Relaxed surfaces of Cu3V4O12 (Im-3)

Miller indices refer to the conventional cell with roughly a = 7.3 Å. A slab's termination, or an adsorbate's site, needn't be the most stable one. Unless it was free, the lattice is the bulk crystal's, which may come from another functional.

A (211) slab with Cl added as an adsorbate (ClCu9O36V12, net moment 4 μB), relaxed in RPBE with the first 29 atoms held:
58
Lattice="6.318 0 0 0 10.3173 0 0 0 23.7514" pbc="T T F"
O 1.1 2.842 5.906
O 5.932 6.858 6.434
Cu 4.335 2.67 6.909
O 0.245 9.29 6.949
O 4.081 0.811 7.044
Cu 4.289 7.667 7
O 4.104 4.527 7.079
V 0.821 7.713 7.233
O 2.15 6.241 7.345
O 2.821 8.807 7.449
V 1.086 2.551 7.49
O 1.636 0.902 7.991
O 5.811 2.677 8.263
V 3.233 5.264 8.307
V 3.314 10.308 8.304
O 2.092 3.629 8.441
Cu 0.025 10.277 8.645
O 4.243 6.73 8.874
O 0.491 7.7 9.008
O 4.703 9.347 9.265
O 3.721 1.572 9.612
O 4.243 4.189 9.916
O 2.075 5.76 10.128
Cu 2.106 2.579 10.15
V 5.265 2.579 10.15
Cu 2.106 7.738 10.15
V 5.265 7.738 10.15
O 2.137 9.716 10.172
O 6.287 0.97 10.385
O 0.569 3.621 10.663
O 5.888 6.044 11.044
O 3.667 7.729 11.308
V 1.041 5.135 11.423
O 6.209 8.593 11.395
V 1.231 0.092 11.511
Cu 4.224 5.116 11.586
O 2.152 1.531 11.818
O 4.816 2.544 11.988
O 2.676 4.132 12.321
O 2.24 9.352 12.821
V 3.077 7.874 12.941
O 1.651 6.818 12.962
O 0.003 0.499 13.117
Cu 0.062 2.487 13.193
O 0.197 4.487 13.198
V 3.165 2.783 13.346
O 4.286 6.125 13.313
Cu 6.24 7.693 13.265
O 4.576 8.546 13.958
O 3.767 1.032 14.32
O 1.718 2.518 14.27
V 5.24 5.052 14.328
V 5.147 10.248 14.343
O 4.14 3.634 14.594
O 5.793 5.802 15.635
Cu 2.539 1.497 15.803
O 5.84 10.258 15.786
Cl 2.242 1.279 17.85
